Relaxed surfaces of MgMoN2 (P63/mmc)

Miller indices refer to the conventional cell with roughly a = 2.9 Å, c = 10.6 Å. A slab's termination, or an adsorbate's site, needn't be the most stable one. Unless it was free, the lattice is the bulk crystal's, which may come from another functional.

A (11-20) slab (16 Mg, 16 Mo and 32 N atoms), relaxed in r2SCAN+rVV10:
64
Lattice="5.03 0 0 0 10.5059 0 0 0 24.7443" pbc="T T F"
Mg 0 0 7.305
N 3.388 1.301 7.271
N 3.388 3.952 7.271
Mg 0 5.253 7.305
N 1.642 6.554 7.271
N 1.642 9.205 7.271
Mo 2.078 2.626 7.4
Mo 2.952 7.879 7.4
Mg 2.515 0 8.703
N 0.9 1.341 8.734
Mo 4.347 2.626 8.696
N 0.9 3.912 8.734
Mg 2.515 5.253 8.703
N 4.13 6.594 8.734
Mo 0.683 7.879 8.696
N 4.13 9.165 8.734
Mg 0 0 10.205
N 3.411 1.354 10.179
Mo 1.72 2.626 10.198
N 3.411 3.899 10.179
Mg 0 5.253 10.205
N 1.619 6.607 10.179
Mo 3.31 7.879 10.198
N 1.619 9.152 10.179
Mg 2.515 0 11.631
Mo 4.236 2.626 11.643
Mg 2.515 5.253 11.631
Mo 0.794 7.879 11.643
N 0.872 1.34 11.652
N 0.872 3.913 11.652
N 4.158 6.593 11.652
N 4.158 9.166 11.652
Mg 0 0 13.114
N 3.387 1.34 13.093
Mo 1.721 2.626 13.102
N 3.387 3.913 13.093
Mg 0 5.253 13.114
N 1.643 6.593 13.093
Mo 3.309 7.879 13.102
N 1.643 9.166 13.093
Mg 2.515 0 14.539
Mo 4.235 2.626 14.546
Mg 2.515 5.253 14.539
Mo 0.795 7.879 14.546
N 0.896 1.354 14.565
N 0.896 3.899 14.565
N 4.134 6.607 14.565
N 4.134 9.152 14.565
Mg 0 0 16.042
N 3.415 1.341 16.01
Mo 1.832 2.626 16.049
N 3.415 3.912 16.01
Mg 0 5.253 16.042
N 1.615 6.594 16.01
Mo 3.198 7.879 16.049
N 1.615 9.165 16.01
Mo 4.593 2.626 17.345
Mo 0.437 7.879 17.345
Mg 2.515 0 17.44
Mg 2.515 5.253 17.44
N 0.873 1.301 17.473
N 0.873 3.952 17.473
N 4.157 6.554 17.473
N 4.157 9.205 17.473

A (11-20) slab (24 Mg, 24 Mo and 48 N atoms), relaxed in r2SCAN+rVV10 with the first 32 atoms held:
96
Lattice="5.03 0 0 0 10.5059 0 0 0 30.5525" pbc="T T F"
Mg 0 0 13.098
N 3.353 1.337 13.098
Mo 1.677 2.626 13.098
N 3.353 3.916 13.098
Mg 0 5.253 13.098
N 1.677 6.59 13.098
Mo 3.353 7.879 13.098
N 1.677 9.169 13.098
Mg 2.515 0 14.55
N 0.838 1.337 14.55
Mo 4.192 2.626 14.55
N 0.838 3.916 14.55
Mg 2.515 5.253 14.55
N 4.192 6.59 14.55
Mo 0.838 7.879 14.55
N 4.192 9.169 14.55
Mg 0 0 16.002
N 3.353 1.337 16.002
Mo 1.677 2.626 16.002
N 3.353 3.916 16.002
Mg 0 5.253 16.002
N 1.677 6.59 16.002
Mo 3.353 7.879 16.002
N 1.677 9.169 16.002
Mg 2.515 0 17.454
N 0.838 1.337 17.454
Mo 4.192 2.626 17.454
N 0.838 3.916 17.454
Mg 2.515 5.253 17.454
N 4.192 6.59 17.454
Mo 0.838 7.879 17.454
N 4.192 9.169 17.454
Mg 0 0 7.3
N 3.383 1.302 7.271
N 3.383 3.951 7.271
Mg 0 5.253 7.3
N 1.647 6.555 7.271
N 1.647 9.204 7.271
Mo 2.071 2.626 7.399
Mo 2.959 7.879 7.399
Mg 2.515 0 8.703
N 0.894 1.341 8.732
Mo 4.339 2.626 8.696
N 0.894 3.912 8.732
Mg 2.515 5.253 8.703
N 4.136 6.594 8.732
Mo 0.691 7.879 8.696
N 4.136 9.165 8.732
Mg 0 0 10.2
N 3.4 1.352 10.18
Mo 1.708 2.626 10.197
N 3.4 3.901 10.18
Mg 0 5.253 10.2
N 1.63 6.605 10.18
Mo 3.322 7.879 10.197
N 1.63 9.154 10.18
Mg 2.515 0 11.634
N 0.852 1.34 11.647
Mo 4.21 2.626 11.644
N 0.852 3.913 11.647
Mg 2.515 5.253 11.634
N 4.178 6.593 11.647
Mo 0.82 7.879 11.644
N 4.178 9.166 11.647
Mg 0 0 18.919
N 3.367 1.34 18.905
Mo 1.695 2.626 18.908
N 3.367 3.913 18.905
Mg 0 5.253 18.919
N 1.663 6.593 18.905
Mo 3.335 7.879 18.908
N 1.663 9.166 18.905
Mg 2.515 0 20.352
N 0.885 1.352 20.372
Mo 4.223 2.626 20.356
N 0.885 3.901 20.372
Mg 2.515 5.253 20.352
N 4.145 6.605 20.372
Mo 0.807 7.879 20.356
N 4.145 9.154 20.372
Mg 0 0 21.85
N 3.409 1.341 21.82
N 3.409 3.912 21.82
Mg 0 5.253 21.85
N 1.621 6.594 21.82
N 1.621 9.165 21.82
Mo 1.824 2.626 21.857
Mo 3.206 7.879 21.857
Mo 4.586 2.626 23.154
Mo 0.444 7.879 23.154
Mg 2.515 0 23.252
N 0.868 1.302 23.282
N 0.868 3.951 23.282
Mg 2.515 5.253 23.252
N 4.162 6.555 23.282
N 4.162 9.204 23.282
